Relaxed surfaces of ZrMn4Si2 (P42/mnm)

Miller indices refer to the conventional cell with roughly a = 6.9 Å, c = 3.8 Å. A slab's termination, or an adsorbate's site, needn't be the most stable one. Unless it was free, the lattice is the bulk crystal's, which may come from another functional.

A (110) slab (24 Mn, 12 Si and 6 Zr atoms, net moment 3.5 μB), relaxed in r2SCAN with the first 14 atoms held:
42
Lattice="3.8574 0 0 0 10.1459 0 0 0 28.9349" pbc="T T F"
Zr 1.929 0 12.573
Si 1.929 2.951 12.573
Zr 0 5.073 12.573
Si 1.929 7.195 12.573
Mn 0 2.252 13.857
Mn 0 7.894 13.857
Si 0 0 14.695
Mn 1.929 3.789 14.825
Mn 1.929 6.357 14.825
Mn 1.929 1.284 15.394
Mn 1.929 8.862 15.394
Si 0 5.073 15.524
Mn 0 2.821 16.362
Mn 0 7.325 16.362
Si 1.929 2.106 7.295
Si 1.929 8.04 7.295
Zr 0 0 7.627
Zr 1.929 5.073 7.754
Mn 0 2.858 8.617
Mn 0 7.288 8.617
Mn 1.929 1.319 9.644
Mn 1.929 8.827 9.644
Si 0 5.073 9.668
Mn 1.929 3.802 10.334
Mn 1.929 6.344 10.334
Si 0 0 10.451
Mn 0 2.275 11.249
Mn 0 7.871 11.249
Zr 0 0 17.629
Zr 1.929 5.073 17.603
Si 1.929 2.108 17.655
Si 1.929 8.037 17.655
Mn 0 2.803 18.958
Mn 0 7.343 18.958
Si 0 5.073 19.751
Mn 1.929 1.296 19.961
Mn 1.929 8.85 19.961
Mn 1.929 3.774 20.427
Mn 1.929 6.372 20.427
Si 0 0 20.577
Mn 0 2.292 21.62
Mn 0 7.853 21.62

A (100) slab (32 Mn, 16 Si and 8 Zr atoms, net moment 3.1 μB), relaxed in r2SCAN:
56
Lattice="3.8574 0 0 0 14.3485 0 0 0 29.3485" pbc="T T F"
Zr 1.929 10.936 7.821
Mn 0 6.48 7.994
Mn 0 13.277 8.056
Mn 1.929 0.557 8.323
Mn 1.929 7.931 8.589
Si 0 9.239 8.846
Si 0 1.878 8.902
Si 1.929 5.715 9.444
Si 1.929 12.893 9.686
Mn 0 4.199 9.808
Mn 0 11.409 9.972
Mn 1.929 2.434 10.319
Mn 1.929 9.705 10.41
Zr 0 7.207 11.082
Zr 0 14.315 11.164
Mn 1.929 4.725 11.681
Mn 1.929 11.828 11.824
Mn 0 2.908 12.162
Mn 0 10.093 12.23
Si 1.929 1.472 12.587
Si 1.929 8.68 12.584
Si 0 5.124 13.151
Si 0 12.273 13.213
Mn 1.929 6.507 13.595
Mn 1.929 13.648 13.62
Mn 0 1.051 13.986
Mn 0 8.244 13.995
Zr 1.929 3.599 14.633
Zr 1.929 10.75 14.715
Mn 0 6.104 15.354
Mn 0 13.297 15.363
Mn 1.929 0.7 15.729
Mn 1.929 7.841 15.753
Si 0 2.076 16.135
Si 0 9.225 16.198
Si 1.929 5.668 16.764
Si 1.929 12.877 16.761
Mn 0 4.256 17.118
Mn 0 11.44 17.186
Mn 1.929 2.521 17.524
Mn 1.929 9.624 17.668
Zr 0 0.033 18.185
Zr 0 7.142 18.267
Mn 1.929 4.644 18.938
Mn 1.929 11.915 19.029
Mn 0 2.94 19.377
Mn 0 10.149 19.541
Si 1.929 1.456 19.662
Si 1.929 8.633 19.904
Si 0 12.47 20.446
Si 0 5.11 20.502
Mn 1.929 6.418 20.76
Mn 1.929 13.791 21.026
Mn 0 1.071 21.292
Mn 0 7.869 21.354
Zr 1.929 3.412 21.528

A (210) slab (32 Mn, 16 Si and 8 Zr atoms, net moment 1.1 μB), relaxed in r2SCAN with the first 23 atoms held:
56
Lattice="3.8574 0 0 0 16.0421 0 0 0 27.7072" pbc="T T F"
Mn 1.929 3.714 11.647
Si 1.929 10.821 11.642
Si 0 2.275 11.904
Mn 0 15.916 11.987
Zr 0 12.834 12.313
Mn 0 9.752 12.639
Si 0 7.35 12.721
Mn 1.929 5.911 12.978
Si 1.929 14.847 12.984
Mn 0 4.147 13.411
Mn 1.929 8.347 13.79
Zr 1.929 1.604 13.917
Mn 1.929 10.903 14.043
Mn 0 15.104 14.423
Si 1.929 4.404 14.85
Mn 1.929 13.339 14.855
Si 0 11.9 15.112
Mn 0 9.499 15.195
Zr 0 6.417 15.521
Mn 0 3.335 15.847
Si 0 0.933 15.93
Si 1.929 8.43 16.192
Mn 1.929 15.536 16.187
Mn 1.929 7.271 7.661
Mn 0 12.176 7.811
Zr 1.929 14.638 7.831
Si 1.929 1.355 8.327
Mn 1.929 10.16 8.324
Si 0 8.625 8.592
Mn 0 6.262 8.831
Mn 0 0.208 9.32
Zr 0 3.164 9.288
Si 0 13.852 9.643
Si 1.929 5.187 9.666
Mn 1.929 12.391 9.741
Mn 0 10.587 10.084
Mn 1.929 14.802 10.635
Zr 1.929 8.006 10.729
Mn 1.929 1.27 10.794
Mn 0 5.441 11.229
Mn 0 13.801 16.594
Mn 1.929 1.905 16.996
Zr 1.929 11.241 17.094
Mn 1.929 4.416 17.287
Mn 0 8.704 17.738
Si 1.929 14.023 18.139
Mn 1.929 6.923 18.164
Si 0 5.432 18.319
Mn 0 2.982 18.596
Zr 0 16.027 18.564
Mn 0 12.992 18.985
Si 0 10.657 19.233
Si 1.929 1.674 19.388
Mn 1.929 9.177 19.483
Mn 0 7.245 20.053
Mn 1.929 12.027 20.163

A (310) slab (40 Mn, 20 Si and 10 Zr atoms, net moment 4.9 μB), relaxed in r2SCAN:
70
Lattice="3.8574 0 0 0 22.687 0 0 0 25.9726" pbc="T T F"
Si 1.929 0.604 7.543
Mn 1.929 6.494 7.526
Mn 1.929 17.869 8.031
Si 0 19.275 8.1
Mn 0 21.834 8.059
Mn 0 16.189 8.18
Mn 0 11.358 8.389
Zr 0 2.188 8.571
Mn 0 5.347 8.572
Si 0 7.714 8.636
Mn 1.929 9.284 8.596
Zr 1.929 13.792 8.774
Si 1.929 4.158 9.194
Mn 1.929 20.277 9.162
Mn 1.929 0.069 9.88
Si 1.929 16.329 9.875
Mn 1.929 11.295 10.293
Mn 0 9.457 10.365
Si 0 12.709 10.489
Zr 1.929 6.79 10.656
Mn 0 15.089 10.671
Mn 0 4.155 10.797
Zr 0 18.159 10.809
Mn 0 21.258 10.752
Mn 1.929 2.414 10.937
Si 0 0.948 11.117
Si 1.929 20.078 11.632
Mn 1.929 13.512 11.674
Si 1.929 9.507 11.906
Mn 1.929 15.998 12.253
Si 0 5.813 12.541
Mn 1.929 4.363 12.656
Mn 0 8.232 12.742
Mn 0 2.601 12.835
Zr 1.929 0 12.986
Zr 0 11.343 12.986
Mn 0 20.086 13.138
Mn 0 14.454 13.23
Mn 1.929 18.324 13.316
Si 0 16.874 13.432
Mn 1.929 6.689 13.72
Si 1.929 13.18 14.067
Si 1.929 2.609 14.341
Mn 1.929 9.175 14.299
Si 0 21.739 14.856
Mn 1.929 20.273 15.036
Mn 0 1.429 15.221
Zr 0 4.528 15.163
Mn 0 18.532 15.175
Mn 0 7.598 15.301
Zr 1.929 15.897 15.317
Si 0 9.978 15.483
Mn 0 13.23 15.608
Mn 1.929 11.392 15.679
Si 1.929 6.358 16.097
Mn 1.929 22.618 16.093
Mn 1.929 2.41 16.811
Si 1.929 18.529 16.778
Zr 1.929 8.895 17.199
Si 0 14.973 17.337
Mn 1.929 13.403 17.376
Mn 0 17.34 17.4
Zr 0 20.499 17.402
Mn 0 11.329 17.584
Mn 0 6.498 17.793
Mn 0 0.853 17.914
Si 0 3.412 17.873
Mn 1.929 4.818 17.941
Mn 1.929 16.193 18.446
Si 1.929 22.083 18.429

A (211) slab (40 Mn, 20 Si and 10 Zr atoms, net moment 0.5 μB), relaxed in r2SCAN:
70
Lattice="8.1455 0 0 -3.6535 9.8813 0 0 0 26.5557" pbc="T T F"
Mn 5.403 0.152 7.402
Si 4.017 2.148 7.534
Mn 3.073 7.647 7.538
Si -0.057 1.472 7.999
Mn 1.836 3.002 7.974
Mn 1.426 5.575 8.069
Mn -0.657 3.872 8.316
Mn -1.094 6.42 8.338
Si 0.816 7.968 8.441
Zr 4.431 4.712 8.599
Zr -1.426 9.821 8.556
Mn 5.925 1.955 9.04
Si 4.981 7.453 9.015
Mn 3.659 9.495 9.182
Mn 3.498 2.202 9.981
Si 2.194 4.263 10.074
Mn 1.159 9.774 10.099
Si 6.334 3.823 10.53
Mn 0.08 5.279 10.514
Mn -0.429 7.853 10.591
Zr 2.664 7.036 10.81
Zr 0.4 2.07 10.858
Mn 5.785 6.168 10.895
Mn -2.917 8.75 11.052
Si 2.674 0.274 11.2
Mn 4.149 4.249 11.525
Si 3.087 9.757 11.532
Mn 5.45 1.919 11.698
Mn 1.713 4.553 12.434
Si 0.416 6.611 12.502
Mn 2.98 2.211 12.599
Si 4.51 6.172 12.953
Mn -1.717 7.649 12.979
Mn 1.362 0.323 13.204
Zr -1.407 4.404 13.278
Zr 0.839 9.345 13.278
Mn 3.969 8.486 13.352
Mn 7.048 1.16 13.577
Si 0.821 2.637 13.603
Mn 2.351 6.598 13.957
Si 4.915 2.198 14.054
Mn 3.617 4.256 14.121
Mn -0.12 6.89 14.858
Mn 1.181 4.56 15.03
Si -1.409 8.934 15.024
Si 2.657 8.534 15.356
Mn 0.102 0.059 15.503
Zr 2.667 1.773 15.745
Mn -0.454 2.641 15.661
Zr 4.931 6.739 15.697
Mn 5.759 0.956 15.965
Mn 5.25 3.529 16.041
Si -1.003 4.986 16.025
Si 3.136 4.546 16.482
Mn 0.518 8.916 16.456
Mn 1.832 6.607 16.574
Mn -1.982 9.195 17.374
Si 0.349 1.356 17.541
Mn -0.594 6.854 17.516
Zr 0.9 4.097 17.956
Zr 3.103 8.869 17.999
Si 4.514 0.841 18.115
Mn 6.425 2.389 18.217
Mn 5.988 4.937 18.24
Mn 3.904 3.234 18.487
Mn 3.495 5.807 18.582
Si 5.388 7.337 18.557
Mn 2.257 1.162 19.018
Si 1.314 6.66 19.021
Mn -0.072 8.657 19.153

A (221) slab (40 Mn, 20 Si and 10 Zr atoms, net moment 0.1 μB), relaxed in r2SCAN with the first 24 atoms held:
70
Lattice="10.1459 0 0 5.073 9.2333 0 0 0 25.2502" pbc="T T F"
Mn 2.821 2.518 10.692
Mn 7.325 2.518 10.692
Zr 5.073 4.835 10.679
Si 8.024 4.835 10.679
Si 12.268 4.835 10.679
Mn 3.789 0.062 10.916
Mn 6.357 0.062 10.916
Si 5.073 2.057 11.392
Zr 10.146 6.446 11.739
Si 10.146 1.602 12.085
Mn 8.862 3.597 12.561
Mn 11.43 3.597 12.561
Mn 2.252 1.141 12.785
Mn 7.894 1.141 12.785
Mn 7.325 5.741 12.811
Mn 12.967 5.741 12.811
Zr 5.073 8.058 12.798
Si 8.024 8.058 12.798
Si 12.268 8.058 12.798
Mn 3.789 3.285 13.036
Mn 6.357 3.285 13.036
Si 5.073 5.28 13.512
Zr 5.073 0.436 13.858
Si 10.146 4.825 14.205
Si 5.073 4.416 7.777
Zr 10.146 0.099 7.852
Mn 3.798 6.529 8.138
Mn 6.348 6.529 8.138
Si 2.082 1.727 8.422
Si 8.064 1.727 8.422
Mn 7.87 8.612 8.418
Mn 12.422 8.612 8.418
Mn 2.812 4.037 8.455
Mn 7.334 4.037 8.455
Mn 8.867 6.076 8.696
Mn 11.425 6.076 8.696
Zr 5.073 1.788 8.752
Si 10.146 8.152 9.173
Zr 10.146 3.213 9.702
Si 5.073 7.589 10.022
Mn 1.301 0.421 10.406
Mn 8.845 0.421 10.406
Mn 7.345 7.164 10.63
Mn 12.947 7.164 10.63
Mn 8.867 6.835 14.692
Mn 11.425 6.835 14.692
Si 2.934 2.033 14.949
Si 7.212 2.033 14.949
Zr 10.146 2.047 14.869
Mn 7.903 4.36 14.926
Mn 12.388 4.36 14.926
Mn 7.313 8.942 14.942
Mn 12.979 8.942 14.942
Mn 3.781 6.42 15.244
Mn 6.365 6.42 15.244
Si 5.073 8.464 15.636
Zr 5.073 3.64 15.87
Si 10.146 7.983 16.47
Mn 3.821 0.834 16.903
Mn 6.325 0.834 16.903
Zr 10.146 5.112 16.858
Mn 7.832 7.485 17.128
Mn 12.46 7.485 17.128
Mn 2.309 2.883 17.216
Mn 7.837 2.883 17.216
Si 2.991 5.152 17.174
Si 7.155 5.152 17.174
Mn 1.302 0.488 17.314
Mn 8.844 0.488 17.314
Si 10.146 2.52 17.792

A (001) slab (24 Mn, 12 Si and 6 Zr atoms), relaxed in r2SCAN:
42
Lattice="7.1743 0 0 0 7.1743 0 0 0 24.6435" pbc="T T F"
Si 1.934 5.231 7.129
Mn 0.636 2.988 7.233
Mn 4.177 6.523 7.245
Mn 1.568 0.476 7.413
Si 6.089 1.073 7.37
Mn 6.691 5.604 7.407
Zr 3.781 3.376 7.723
Mn 4.316 1.023 9.276
Si 2.055 2.066 9.311
Mn 6.139 2.838 9.276
Si 5.105 5.102 9.308
Mn 1.125 4.321 9.363
Mn 2.845 6.025 9.37
Zr 0 7.161 9.778
Mn 2.528 0.662 11.271
Si 5.594 1.554 11.333
Mn 0.689 2.477 11.296
Zr 3.586 3.58 11.312
Mn 6.488 4.634 11.283
Mn 4.683 6.459 11.303
Si 1.542 5.606 11.381
Si 2.053 2.019 13.2
Si 5.177 5.14 13.248
Mn 4.281 1.048 13.297
Mn 6.088 2.871 13.28
Mn 1.067 4.25 13.312
Mn 2.908 6.063 13.284
Zr 0.01 7.167 13.269
Zr 3.596 3.574 14.803
Mn 2.475 0.737 15.219
Mn 0.748 2.434 15.21
Si 5.66 1.512 15.275
Mn 6.456 4.613 15.306
Si 1.543 5.659 15.268
Mn 4.629 6.423 15.305
Zr 6.99 6.963 16.858
Mn 4.077 2.023 17.179
Mn 2.022 4.067 17.165
Si 4.68 4.661 17.211
Mn 6.591 2.936 17.334
Mn 2.96 6.578 17.35
Si 1.661 1.647 17.452

A (201) slab (32 Mn, 16 Si and 8 Zr atoms), relaxed in r2SCAN:
56
Lattice="7.1743 0 0 0 10.5351 0 0 0 25.2293" pbc="T T F"
Mn 4.722 2.097 7.413
Mn 4.143 9.92 7.457
Si 5.088 4.504 7.621
Si 2.003 9.086 8.188
Mn 2.854 3.65 8.318
Zr 3.607 6.814 8.309
Mn 2.335 1.053 8.374
Mn 6.564 6.057 8.663
Mn 6.124 8.581 8.669
Si 5.741 0.463 8.978
Zr 7.112 2.949 9.455
Si 1.516 5.29 9.516
Mn 1.111 7.658 9.85
Mn 0.652 10.227 9.827
Mn 4.249 2.074 10.097
Mn 4.698 4.683 10.108
Si 5.184 7.077 10.455
Zr 3.587 9.533 10.7
Si 2.054 1.383 10.834
Mn 2.469 3.758 11.125
Mn 2.955 6.377 11.196
Mn 6.12 0.844 11.399
Mn 6.53 8.767 11.454
Si 5.674 3.197 11.767
Zr 0.004 5.664 11.98
Si 1.54 8.067 12.201
Mn 0.702 2.535 12.484
Mn 1.1 10.436 12.456
Mn 4.289 4.908 12.746
Mn 4.687 7.543 12.773
Si 5.127 9.911 13.028
Zr 3.591 1.78 13.249
Si 2.087 4.246 13.462
Mn 2.533 6.6 13.831
Mn 2.943 9.212 13.776
Mn 6.542 1.067 14.034
Mn 6.057 3.686 14.104
Si 5.641 6.06 14.395
Zr 0 8.446 14.529
Si 1.597 0.367 14.774
Mn 1.11 2.761 15.121
Mn 0.662 5.37 15.133
Mn 4.24 7.752 15.402
Mn 4.698 10.321 15.38
Si 5.103 2.154 15.714
Zr 3.525 4.495 15.775
Si 2.155 6.981 16.251
Mn 2.977 1.387 16.566
Mn 2.537 9.398 16.56
Zr 0.02 0.63 16.92
Mn 6.442 3.794 16.911
Mn 5.922 6.391 16.855
Si 5.59 8.894 17.042
Si 1.501 2.94 17.609
Mn 1.135 5.347 17.816
Mn 0.556 8.058 17.772

A (210) slab (64 Mn, 32 Si and 16 Zr atoms, net moment 2 μB), relaxed in r2SCAN with the first 46 atoms held:
112
Lattice="3.8574 0 0 0 32.0842 0 0 0 27.8337" pbc="T T F"
Mn 1.929 3.714 11.647
Si 1.929 10.821 11.642
Mn 1.929 19.756 11.647
Si 1.929 26.863 11.642
Si 0 2.275 11.904
Si 0 18.317 11.904
Mn 0 15.916 11.987
Mn 0 31.958 11.987
Zr 0 12.834 12.313
Zr 0 28.876 12.313
Mn 0 9.752 12.639
Mn 0 25.794 12.639
Si 0 7.35 12.721
Si 0 23.392 12.721
Mn 1.929 5.911 12.978
Si 1.929 14.847 12.984
Mn 1.929 21.953 12.978
Si 1.929 30.889 12.984
Mn 0 4.147 13.411
Mn 0 20.189 13.411
Mn 1.929 8.347 13.79
Mn 1.929 24.389 13.79
Zr 1.929 1.604 13.917
Zr 1.929 17.646 13.917
Mn 1.929 10.903 14.043
Mn 1.929 26.946 14.043
Mn 0 15.104 14.423
Mn 0 31.146 14.423
Si 1.929 4.404 14.85
Mn 1.929 13.339 14.855
Si 1.929 20.446 14.85
Mn 1.929 29.382 14.855
Si 0 11.9 15.112
Si 0 27.943 15.112
Mn 0 9.499 15.195
Mn 0 25.541 15.195
Zr 0 6.417 15.521
Zr 0 22.459 15.521
Mn 0 3.335 15.847
Mn 0 19.377 15.847
Si 0 0.933 15.93
Si 0 16.975 15.93
Si 1.929 8.43 16.192
Mn 1.929 15.536 16.187
Si 1.929 24.472 16.192
Mn 1.929 31.578 16.187
Mn 1.929 7.216 7.664
Mn 1.929 23.318 7.668
Mn 0 11.986 7.787
Mn 0 28.221 7.809
Zr 1.929 30.676 7.83
Si 1.929 1.346 8.325
Mn 1.929 26.215 8.321
Mn 1.929 10.055 8.356
Si 1.929 17.592 8.446
Si 0 8.568 8.601
Si 0 24.689 8.589
Mn 0 6.216 8.82
Mn 0 22.345 8.857
Mn 0 16.275 9.234
Mn 0 0.204 9.321
Zr 0 3.151 9.287
Zr 0 19.281 9.27
Si 0 13.818 9.506
Si 0 29.892 9.643
Si 1.929 5.171 9.669
Mn 1.929 12.322 9.667
Si 1.929 21.287 9.692
Mn 1.929 28.434 9.741
Mn 0 10.525 10.101
Mn 0 26.642 10.085
Mn 1.929 14.832 10.545
Mn 1.929 30.844 10.636
Zr 1.929 7.986 10.733
Zr 1.929 24.07 10.735
Mn 1.929 1.269 10.794
Mn 1.929 17.347 10.836
Mn 0 5.433 11.227
Mn 0 21.498 11.24
Mn 0 13.817 16.606
Mn 0 29.836 16.594
Mn 1.929 1.904 16.997
Mn 1.929 17.981 17.04
Zr 1.929 11.265 17.1
Zr 1.929 27.265 17.099
Mn 1.929 20.491 17.198
Mn 1.929 4.418 17.289
Mn 0 8.726 17.733
Mn 0 24.693 17.749
Mn 1.929 22.901 18.093
Si 1.929 30.048 18.141
Mn 1.929 6.929 18.166
Si 1.929 14.08 18.164
Si 0 21.443 18.19
Si 0 5.433 18.327
Zr 0 16.099 18.547
Mn 0 19.047 18.513
Mn 0 2.976 18.6
Zr 0 32.054 18.563
Mn 0 13.034 19.014
Mn 0 28.99 18.977
Si 0 10.683 19.233
Si 0 26.646 19.244
Si 1.929 1.659 19.387
Mn 1.929 9.196 19.477
Si 1.929 17.904 19.508
Mn 1.929 25.12 19.513
Mn 0 7.264 20.046
Zr 1.929 20.658 20.004
Mn 0 23.114 20.025
Mn 1.929 12.034 20.169
Mn 1.929 28.016 20.166
